Relaxed crystal structures

CaTe (Fm-3m), relaxed in HSE06:
{"group": "Fm-3m", "cell": {"a": 6.382}, "sites": [["Ca", "4a", 0, 0, 0], ["Te", "4b", 0.5, 0.5, 0.5]]}

MgTe (Fm-3m), relaxed in HSE06:
{"group": "Fm-3m", "cell": {"a": 5.935}, "sites": [["Mg", "4a", 0, 0, 0], ["Te", "4b", 0.5, 0.5, 0.5]]}

NaAu (Fm-3m), relaxed in HSE06:
{"group": "Fm-3m", "cell": {"a": 6.027}, "sites": [["Na", "4a", 0, 0, 0], ["Au", "4b", 0.5, 0.5, 0.5]]}

NaAu (Fm-3m), relaxed in r2SCAN:
{"group": "Fm-3m", "cell": {"a": 5.916}, "sites": [["Na", "4a", 0, 0, 0], ["Au", "4b", 0.5, 0.5, 0.5]]}

BaPt (Fm-3m), relaxed in HSE06:
{"group": "Fm-3m", "cell": {"a": 6.42}, "sites": [["Ba", "4a", 0, 0, 0], ["Pt", "4b", 0.5, 0.5, 0.5]]}

GeS (Fm-3m), relaxed in HSE06:
{"group": "Fm-3m", "cell": {"a": 5.403}, "sites": [["Ge", "4a", 0, 0, 0], ["S", "4b", 0.5, 0.5, 0.5]]}

GeS (Fm-3m), relaxed in r2SCAN:
{"group": "Fm-3m", "cell": {"a": 5.395}, "sites": [["Ge", "4a", 0, 0, 0], ["S", "4b", 0.5, 0.5, 0.5]]}

PbS (Fm-3m), relaxed in HSE06:
{"group": "Fm-3m", "cell": {"a": 5.965}, "sites": [["Pb", "4a", 0, 0, 0], ["S", "4b", 0.5, 0.5, 0.5]]}

AcAs (Fm-3m), relaxed in HSE06:
{"group": "Fm-3m", "cell": {"a": 6.428}, "sites": [["Ac", "4a", 0, 0, 0], ["As", "4b", 0.5, 0.5, 0.5]]}
